Relaxed crystal structures

Li4MgZn3N4 (P-43m), relaxed in r2SCAN:
{"group": "P-43m", "cell": {"a": 4.885}, "sites": [["Mg", "1a", 0, 0, 0], ["Zn", "3c", 0, 0.5, 0.5], ["Li", "1b", 0.5, 0.5, 0.5], ["Li", "3d", 0.5, 0, 0], ["N", "4e", 0.249, 0.249, 0.249]]}

Li5Zn2GaN4 (I-4), relaxed in r2SCAN:
{"group": "I-4", "cell": {"a": 4.824, "c": 9.657}, "sites": [["Ga", "2a", 0, 0, 0], ["Zn", "2b", 0, 0, 0.5], ["Li", "2c", 0, 0.5, 0.25], ["Zn", "2d", 0, 0.5, 0.75], ["Li", "4e", 0, 0, 0.2542], ["Li", "4f", 0, 0.5, 0.008], ["N", "8g", 0.2446, 0.2357, 0.1196]]}

Li7Zn4GaN6 (C222), relaxed in r2SCAN:
{"group": "C222", "cell": {"a": 14.461, "b": 4.846, "c": 4.848}, "sites": [["Ga", "2a", 0, 0, 0], ["Li", "2c", 0.5, 0, 0.5], ["Zn", "4e", 0.3351, 0, 0], ["Zn", "4f", 0.1672, 0, 0.5], ["Li", "2b", 0, 0.5, 0], ["Li", "2d", 0, 0, 0.5], ["Li", "4e", 0.1699, 0, 0], ["Li", "4f", 0.3397, 0, 0.5], ["N", "8l", 0.0813, 0.2375, 0.2373], ["N", "4k", 0.25, 0.25, 0.7468]]}

Zn3Ga2Sn2SiN8 (Pc), relaxed in r2SCAN:
{"group": "Pn", "cell": {"a": 6.499, "b": 11.23, "c": 5.293, "beta": 90.06}, "sites": [["Zn", "2a", 0.75, 0.0777, 0.5], ["Si", "2a", 0.2479, 0.0827, 0.5009], ["Zn", "2a", 0.496, 0.1577, 0.0016], ["Sn", "2a", 1.0009, 0.1616, 0.0007], ["Zn", "2a", -0.0036, 0.3334, 0.5039], ["Sn", "2a", 0.4892, 0.3293, 0.5039], ["Ga", "2a", 0.243, 0.4193, 0.0044], ["Ga", "2a", 0.7429, 0.4168, 0.0044], ["N", "2a", 0.7476, 0.0644, 0.8878], ["N", "2a", 0.2493, 0.0843, 0.8307], ["N", "2a", 0.0246, 0.1561, 0.3922], ["N", "2a", 0.4726, 0.1543, 0.3891], ["N", "2a", -0.0078, 0.3369, 0.8897], ["N", "2a", 0.4932, 0.3355, 0.8951], ["N", "2a", 0.2418, 0.4236, 0.3707], ["N", "2a", 0.744, 0.4182, 0.372]]}

Li10Mg3Zn7N10 (C222), relaxed in r2SCAN:
{"group": "C222", "cell": {"a": 24.45, "b": 4.891, "c": 4.888}, "sites": [["Mg", "2a", 0, 0, 0], ["Mg", "4e", 0.2009, 0, 0], ["Zn", "2c", 0.5, 0, 0.5], ["Zn", "4e", 0.4009, 0, 0], ["Zn", "4f", 0.1001, 0, 0.5], ["Zn", "4f", 0.2998, 0, 0.5], ["Li", "2b", 0, 0.5, 0], ["Li", "2d", 0, 0, 0.5], ["Li", "4e", 0.1004, 0, 0], ["Li", "4e", 0.3029, 0, 0], ["Li", "4f", 0.2, 0, 0.5], ["Li", "4f", 0.3999, 0, 0.5], ["N", "8l", 0.0497, 0.2489, 0.2492], ["N", "8l", 0.15, 0.249, 0.7516], ["N", "4k", 0.25, 0.25, 0.2485]]}

Li10Mg3Zn7N10 (P-4m2), relaxed in r2SCAN:
{"group": "P-4m2", "cell": {"a": 3.459, "c": 24.435}, "sites": [["Mg", "1a", 0, 0, 0], ["Mg", "2f", 0.5, 0.5, 0.1011], ["Zn", "2e", 0, 0, 0.2011], ["Zn", "2f", 0.5, 0.5, 0.3016], ["Zn", "2e", 0, 0, 0.4005], ["Zn", "1c", 0.5, 0.5, 0.5], ["Li", "1b", 0.5, 0.5, 0], ["Li", "2e", 0, 0, 0.1024], ["Li", "2f", 0.5, 0.5, 0.203], ["Li", "2e", 0, 0, 0.3008], ["Li", "2f", 0.5, 0.5, 0.4008], ["Li", "1d", 0, 0, 0.5], ["N", "2g", 0, 0.5, 0.0508], ["N", "2g", 0, 0.5, 0.2516], ["N", "2g", 0, 0.5, 0.4503], ["N", "2g", 0, 0.5, 0.6491], ["N", "2g", 0, 0.5, 0.8489]]}

Li10Mg3Zn7N10 (Pmn21), relaxed in r2SCAN:
{"group": "Pmn2_1", "cell": {"a": 3.455, "b": 34.704, "c": 4.896}, "sites": [["Mg", "2a", 0, 0.0804, 0.75], ["Mg", "2a", 0, 0.8729, 0.7583], ["Mg", "2a", 0, 0.9785, 0.2125], ["Zn", "2a", 0, 0.1789, 0.7555], ["Zn", "2a", 0, 0.2776, 0.7567], ["Zn", "2a", 0, 0.3765, 0.7568], ["Zn", "2a", 0, 0.4753, 0.7568], ["Zn", "2a", 0, 0.5741, 0.7568], ["Zn", "2a", 0, 0.6729, 0.7567], ["Zn", "2a", 0, 0.7718, 0.7582], ["Li", "2a", 0, 0.0732, 0.2549], ["Li", "2a", 0, 0.1795, 0.2543], ["Li", "2a", 0, 0.2777, 0.2565], ["Li", "2a", 0, 0.3765, 0.2568], ["Li", "2a", 0, 0.4753, 0.2568], ["Li", "2a", 0, 0.5741, 0.2568], ["Li", "2a", 0, 0.673, 0.2568], ["Li", "2a", 0, 0.7719, 0.2575], ["Li", "2a", 0, 0.8683, 0.2628], ["Li", "2a", 0, 0.9672, 0.7054], ["N", "2a", 0, 0.0269, -0.0358], ["N", "2a", 0, 0.1288, 0.0068], ["N", "2a", 0, 0.2283, 0.0072], ["N", "2a", 0, 0.3271, 0.007], ["N", "2a", 0, 0.4259, 0.0071], ["N", "2a", 0, 0.5247, 0.0071], ["N", "2a", 0, 0.6235, 0.0071], ["N", "2a", 0, 0.7224, 0.0071], ["N", "2a", 0, 0.8216, 0.0055], ["N", "2a", 0, 0.9231, 0.001]]}
